Relaxed structures: P63mc ZnO(10-10) on P21 HfZrO4(001) [ferroelectric hafnia (100)]

3 cells of ZnO(10-10) on 2 of HfZrO4(001), with [0001] along [010]; the film is strained by +4.0% and −2.7% in the plane and −1.1% along its normal. The learned potential PET-MAD placed the film on the substrate, for up to three pairs of terminations. DFT then relaxed up to 6 Å on each side of the interface, with the rest of the substrate held and the rest of the film rigid, and the same atoms of each slab alone.

The interface (16 Hf, 112 O, 48 Zn and 16 Zr atoms), relaxed in r2SCAN+rVV10:
192
Lattice="0 5.0603 0 -10.0787 0 0 0 0 56" pbc="T T F"
O -5.072 1.251 6.856
O -0.033 1.251 6.856
O -7.528 3.938 7.031
O -2.488 3.938 7.031
Zr -6.26 2.526 7.814
Zr -1.22 2.526 7.814
Zr -8.858 0.051 7.964
Zr -3.819 0.051 7.964
O -7.793 1.614 8.667
O -2.753 1.614 8.667
O -5.121 3.786 8.937
O -0.081 3.786 8.937
O -5.163 1.265 9.46
O -0.124 1.265 9.46
O -7.767 4.186 9.785
O -2.727 4.186 9.785
Hf -8.878 2.529 10.391
Hf -3.839 2.529 10.391
Hf -6.219 0.02 10.709
Hf -1.18 0.02 10.709
O -7.251 1.747 11.285
O -2.212 1.747 11.285
O -9.89 3.791 11.694
O -4.85 3.791 11.694
O -9.897 1.266 12.011
O -4.858 1.266 12.011
O -7.185 4.362 12.498
O -2.145 4.362 12.498
Zr -6.22 2.51 13.028
Zr -1.181 2.51 13.028
Zr -8.904 5.04 13.358
Zr -3.864 5.04 13.358
O -7.939 1.832 13.889
O -2.9 1.832 13.889
O -5.237 3.784 14.432
O -0.197 3.784 14.432
O -5.246 1.252 14.601
O -0.206 1.252 14.601
O -7.906 4.335 15.127
O -2.866 4.335 15.127
Hf -8.915 2.516 15.649
Hf -3.876 2.516 15.649
Hf -6.208 5.046 15.984
Hf -1.168 5.046 15.984
O -7.217 1.805 16.506
O -2.177 1.805 16.506
O -9.877 3.782 17.032
O -4.837 3.782 17.032
O -9.886 1.254 17.202
O -4.846 1.254 17.202
O -7.184 4.362 17.744
O -2.144 4.362 17.744
Zr -6.219 2.51 18.275
Zr -1.18 2.51 18.275
Zr -8.902 5.04 18.605
Zr -3.863 5.04 18.605
O -7.938 1.832 19.136
O -2.899 1.832 19.136
O -5.236 3.784 19.678
O -0.196 3.784 19.678
O -5.245 1.252 19.848
O -0.205 1.252 19.848
O -7.905 4.335 20.374
O -2.865 4.335 20.374
Hf -8.914 2.516 20.896
Hf -3.874 2.516 20.896
Hf -6.207 5.046 21.231
Hf -1.167 5.046 21.231
O -7.216 1.805 21.753
O -2.176 1.805 21.753
O -9.88 3.798 22.227
O -4.863 3.786 22.202
O -4.859 1.224 22.575
O -9.902 1.255 22.566
O -2.188 4.288 22.991
O -7.186 4.352 23.019
Zr -6.237 2.549 23.489
Zr -1.195 2.552 23.551
Zr -8.851 0.027 23.913
Zr -3.856 4.979 23.933
O -2.762 1.638 24.436
O -7.842 1.799 24.434
O -4.963 3.466 24.721
O -0.007 3.722 24.794
O -0.027 1.124 25.463
O -5.076 0.872 25.641
O -2.669 4.135 25.71
O -7.678 4.331 25.807
Hf -3.8 2.437 26.148
Hf -8.773 2.631 26.146
Hf -1.17 4.999 26.666
Hf -6.261 5.012 27.1
O -2.374 1.531 27.182
O -7.367 1.789 27.238
O -5.063 3.324 27.429
O -0.126 3.35 27.369
O -1.031 0.202 28.818
Zn -1.123 2.245 28.79
O -4.695 0.397 28.872
O -7.592 4.918 28.857
Zn -4.542 2.326 29.093
Zn -7.751 1.954 29.153
Zn -9.435 4.54 29.643
Zn -2.871 4.865 29.611
O -9.46 2.562 29.835
O -2.772 2.87 29.761
O -6.186 2.67 30.07
Zn -6.072 4.633 30.066
O -9.476 0.088 31.597
O -2.752 0.216 31.586
Zn -2.728 2.205 31.629
Zn -9.51 2.075 31.709
O -6.112 0.148 31.893
Zn -6.113 2.116 31.918
Zn -1.085 4.683 32.531
O -7.856 2.663 32.614
O -4.374 2.707 32.599
O -1.084 2.696 32.583
Zn -7.869 4.634 32.602
Zn -4.343 4.683 32.597
O -7.795 0.143 34.485
O -4.436 0.143 34.485
O -1.076 0.143 34.485
Zn -7.795 2.121 34.471
Zn -4.436 2.121 34.471
Zn -1.076 2.121 34.471
O -9.475 2.675 35.347
O -6.115 2.675 35.347
O -2.756 2.675 35.347
Zn -9.475 4.652 35.361
Zn -6.116 4.652 35.361
Zn -2.756 4.652 35.361
Zn -9.475 2.121 37.24
Zn -6.115 2.121 37.24
Zn -2.756 2.121 37.24
O -9.475 0.143 37.254
O -6.116 0.143 37.254
O -2.756 0.143 37.254
O -7.795 2.675 38.116
O -4.436 2.675 38.116
O -1.076 2.675 38.116
Zn -7.795 4.652 38.13
Zn -4.436 4.652 38.13
Zn -1.076 4.652 38.13
O -7.795 0.143 40.023
O -4.436 0.143 40.023
O -1.076 0.143 40.023
Zn -7.795 2.121 40.009
Zn -4.436 2.121 40.009
Zn -1.076 2.121 40.009
O -9.475 2.675 40.885
O -6.115 2.675 40.885
O -2.756 2.675 40.885
Zn -9.475 4.652 40.899
Zn -6.116 4.652 40.899
Zn -2.756 4.652 40.899
O -9.475 0.143 42.792
O -6.116 0.143 42.792
O -2.756 0.143 42.792
Zn -9.475 2.121 42.778
Zn -6.115 2.121 42.778
Zn -2.756 2.121 42.778
O -7.795 2.675 43.654
O -4.436 2.675 43.654
O -1.076 2.675 43.654
Zn -7.795 4.652 43.668
Zn -4.436 4.652 43.668
Zn -1.076 4.652 43.668
O -7.796 0.157 45.552
O -4.437 0.157 45.552
O -1.077 0.157 45.552
Zn -7.796 2.143 45.565
Zn -4.436 2.143 45.565
Zn -1.077 2.143 45.565
O -9.476 2.679 46.419
O -6.116 2.679 46.419
O -2.757 2.679 46.419
Zn -9.476 4.646 46.371
Zn -6.117 4.646 46.371
Zn -2.757 4.646 46.371
O -9.481 0.159 48.299
O -6.121 0.159 48.299
O -2.762 0.159 48.299
Zn -9.478 2.132 48.397
Zn -6.118 2.132 48.397
Zn -2.759 2.132 48.397
Zn -7.801 4.502 48.859
Zn -4.442 4.502 48.859
Zn -1.082 4.502 48.859
O -7.799 2.667 49.135
O -4.439 2.667 49.135
O -1.079 2.667 49.135

The strained slab of P63mc ZnO(10-10) alone (48 O and 48 Zn atoms), relaxed in r2SCAN+rVV10:
96
Lattice="0 5.0603 0 -10.0787 0 0 0 0 33.6" pbc="T T F"
O -7.767 0.141 6.735
O -4.407 0.141 6.735
O -1.048 0.141 6.735
Zn -7.77 1.976 7.011
Zn -4.41 1.976 7.011
Zn -1.05 1.976 7.011
Zn -9.446 4.666 7.473
Zn -6.086 4.666 7.473
Zn -2.727 4.666 7.473
O -9.449 2.692 7.571
O -6.089 2.692 7.571
O -2.73 2.692 7.571
O -9.445 0.151 9.45
O -6.086 0.152 9.45
O -2.726 0.151 9.45
Zn -9.447 2.119 9.499
Zn -6.087 2.119 9.499
Zn -2.728 2.119 9.499
O -7.767 2.69 10.317
O -4.407 2.69 10.317
O -1.048 2.69 10.318
Zn -7.766 4.677 10.305
Zn -4.406 4.677 10.305
Zn -1.046 4.677 10.305
O -7.765 0.149 12.216
O -4.405 0.149 12.216
O -1.046 0.149 12.216
Zn -7.765 2.127 12.202
Zn -4.405 2.127 12.202
Zn -1.045 2.127 12.202
O -9.444 2.681 13.078
O -6.085 2.681 13.078
O -2.725 2.681 13.078
Zn -9.444 4.658 13.091
Zn -6.085 4.658 13.091
Zn -2.725 4.658 13.091
O -9.445 0.149 14.985
O -6.085 0.149 14.985
O -2.725 0.149 14.985
Zn -9.444 2.127 14.971
Zn -6.085 2.127 14.971
Zn -2.725 2.127 14.971
O -7.765 2.681 15.847
O -4.405 2.681 15.847
O -1.046 2.681 15.847
Zn -7.765 4.658 15.861
Zn -4.405 4.658 15.861
Zn -1.046 4.658 15.861
Zn -7.765 2.127 17.74
Zn -4.405 2.127 17.74
Zn -1.045 2.127 17.74
O -7.765 0.149 17.754
O -4.405 0.149 17.754
O -1.046 0.149 17.754
O -9.444 2.681 18.616
O -6.085 2.681 18.616
O -2.725 2.681 18.616
Zn -9.444 4.658 18.63
Zn -6.085 4.658 18.63
Zn -2.725 4.658 18.63
O -9.445 0.149 20.523
O -6.085 0.149 20.523
O -2.725 0.149 20.523
Zn -9.444 2.127 20.509
Zn -6.085 2.127 20.509
Zn -2.725 2.127 20.509
O -7.765 2.681 21.385
O -4.405 2.681 21.385
O -1.046 2.681 21.385
Zn -7.765 4.658 21.398
Zn -4.405 4.658 21.398
Zn -1.046 4.658 21.398
O -7.766 0.163 23.283
O -4.406 0.163 23.283
O -1.047 0.163 23.283
Zn -7.766 2.149 23.295
Zn -4.406 2.149 23.295
Zn -1.046 2.149 23.295
O -9.445 2.685 24.149
O -6.086 2.685 24.149
O -2.726 2.685 24.149
Zn -9.446 4.652 24.102
Zn -6.086 4.652 24.102
Zn -2.727 4.652 24.102
O -9.45 0.165 26.03
O -6.091 0.165 26.03
O -2.731 0.165 26.03
Zn -9.447 2.138 26.127
Zn -6.088 2.138 26.127
Zn -2.728 2.138 26.127
Zn -7.771 4.508 26.59
Zn -4.411 4.508 26.59
Zn -1.052 4.508 26.59
O -7.768 2.672 26.865
O -4.408 2.672 26.865
O -1.049 2.672 26.865

The interface (16 Hf, 112 O, 48 Zn and 16 Zr atoms), relaxed in r2SCAN+rVV10:
192
Lattice="0 5.0603 0 -10.0787 0 0 0 0 56" pbc="T T F"
O -10.071 1.216 6.846
O -5.032 1.216 6.846
O -7.593 3.902 7.036
O -2.554 3.902 7.036
Hf -8.872 2.496 7.775
Hf -3.832 2.496 7.775
Hf -6.269 0.032 7.958
Hf -1.23 0.032 7.958
O -7.369 1.572 8.642
O -2.33 1.572 8.642
O -9.978 3.769 8.883
O -4.938 3.769 8.883
O -9.982 1.246 9.429
O -4.943 1.246 9.429
O -7.303 4.206 9.771
O -2.263 4.206 9.771
Zr -6.247 2.51 10.386
Zr -1.208 2.51 10.386
Zr -8.889 0.005 10.677
Zr -3.85 0.005 10.677
O -7.906 1.769 11.267
O -2.867 1.769 11.267
O -5.218 3.786 11.701
O -0.178 3.786 11.701
O -5.236 1.26 12.005
O -0.197 1.26 12.005
O -7.907 4.335 12.483
O -2.868 4.335 12.483
Hf -8.916 2.516 13.005
Hf -3.877 2.516 13.005
Hf -6.209 5.046 13.341
Hf -1.169 5.046 13.341
O -7.218 1.805 13.863
O -2.179 1.805 13.863
O -9.878 3.782 14.388
O -4.838 3.782 14.388
O -9.887 1.254 14.558
O -4.848 1.254 14.558
O -7.185 4.362 15.101
O -2.145 4.362 15.101
Zr -6.22 2.51 15.631
Zr -1.181 2.51 15.631
Zr -8.904 5.04 15.962
Zr -3.864 5.04 15.962
O -7.939 1.832 16.492
O -2.9 1.832 16.492
O -5.237 3.784 17.035
O -0.197 3.784 17.035
O -5.246 1.252 17.205
O -0.206 1.252 17.205
O -7.906 4.335 17.73
O -2.866 4.335 17.73
Hf -8.915 2.516 18.252
Hf -3.876 2.516 18.252
Hf -6.208 5.046 18.588
Hf -1.168 5.046 18.588
O -7.217 1.805 19.11
O -2.177 1.805 19.11
O -9.877 3.782 19.635
O -4.837 3.782 19.635
O -9.886 1.254 19.805
O -4.846 1.254 19.805
O -7.184 4.362 20.348
O -2.144 4.362 20.348
Zr -6.219 2.51 20.878
Zr -1.18 2.51 20.878
Zr -8.902 5.04 21.208
Zr -3.863 5.04 21.208
O -7.938 1.832 21.739
O -2.899 1.832 21.739
O -5.209 3.783 22.193
O -0.185 3.796 22.216
O -5.227 1.216 22.601
O -0.192 1.253 22.575
O -7.863 4.266 22.978
O -2.862 4.328 23.001
Hf -8.896 2.564 23.521
Hf -3.857 2.567 23.459
Hf -1.229 0.038 23.907
Hf -6.228 4.985 23.941
O -7.359 1.622 24.413
O -2.295 1.77 24.413
O -5.1 3.474 24.72
O -10.07 3.722 24.769
O -0.001 1.126 25.411
O -5.043 0.863 25.618
O -7.407 4.159 25.677
O -2.383 4.366 25.773
Zr -6.312 2.43 26.147
Zr -1.335 2.617 26.132
Zr -8.939 4.992 26.636
Zr -3.842 4.979 27.061
O -7.759 1.545 27.181
O -2.775 1.823 27.229
O -9.976 3.333 27.362
O -5.071 3.337 27.458
O -9.128 0.219 28.82
Zn -9.033 2.247 28.809
O -5.503 0.407 28.915
O -2.559 4.943 28.854
Zn -5.628 2.332 29.119
Zn -2.413 1.979 29.15
Zn -7.302 4.877 29.636
Zn -0.716 4.565 29.656
O -0.705 2.587 29.837
O -7.398 2.881 29.779
O -3.971 2.691 30.074
Zn -4.1 4.655 30.056
O -0.693 0.11 31.605
O -7.421 0.232 31.61
Zn -7.441 2.22 31.647
Zn -0.66 2.098 31.713
O -4.053 0.166 31.89
Zn -4.052 2.134 31.921
Zn -9.087 4.701 32.544
O -9.088 2.715 32.592
O -5.789 2.724 32.607
O -2.311 2.683 32.622
Zn -5.819 4.702 32.603
Zn -2.302 4.654 32.609
O -9.093 0.161 34.494
O -5.733 0.161 34.494
O -2.373 0.161 34.494
Zn -9.092 2.14 34.48
Zn -5.733 2.14 34.48
Zn -2.373 2.14 34.48
O -7.413 2.693 35.356
O -4.053 2.693 35.356
O -0.694 2.693 35.356
Zn -7.413 4.671 35.37
Zn -4.053 4.671 35.37
Zn -0.694 4.671 35.37
Zn -7.413 2.14 37.249
Zn -4.053 2.14 37.249
Zn -0.694 2.14 37.249
O -7.413 0.161 37.263
O -4.053 0.161 37.263
O -0.694 0.161 37.263
O -9.092 2.693 38.125
O -5.733 2.693 38.125
O -2.373 2.693 38.125
Zn -9.093 4.671 38.139
Zn -5.733 4.671 38.139
Zn -2.373 4.671 38.139
O -9.093 0.161 40.032
O -5.733 0.161 40.032
O -2.373 0.161 40.032
Zn -9.092 2.14 40.018
Zn -5.733 2.14 40.018
Zn -2.373 2.14 40.018
O -7.413 2.693 40.894
O -4.053 2.693 40.894
O -0.694 2.693 40.894
Zn -7.413 4.671 40.908
Zn -4.053 4.671 40.908
Zn -0.694 4.671 40.908
O -7.413 0.161 42.801
O -4.053 0.161 42.801
O -0.694 0.161 42.801
Zn -7.413 2.14 42.787
Zn -4.053 2.14 42.787
Zn -0.694 2.14 42.787
O -9.092 2.693 43.663
O -5.733 2.693 43.663
O -2.373 2.693 43.663
Zn -9.093 4.671 43.677
Zn -5.733 4.671 43.677
Zn -2.373 4.671 43.677
O -9.094 0.176 45.561
O -5.734 0.176 45.561
O -2.375 0.176 45.561
Zn -9.093 2.162 45.573
Zn -5.734 2.162 45.573
Zn -2.374 2.162 45.573
O -7.413 2.698 46.427
O -4.054 2.698 46.427
O -0.694 2.698 46.427
Zn -7.414 4.665 46.38
Zn -4.054 4.665 46.38
Zn -0.695 4.665 46.38
O -7.419 0.177 48.308
O -4.059 0.177 48.308
O -0.699 0.177 48.308
Zn -7.415 2.151 48.405
Zn -4.056 2.151 48.405
Zn -0.696 2.151 48.405
Zn -9.098 4.521 48.868
Zn -5.739 4.521 48.868
Zn -2.379 4.521 48.868
O -9.096 2.685 49.143
O -5.736 2.685 49.143
O -2.377 2.685 49.143
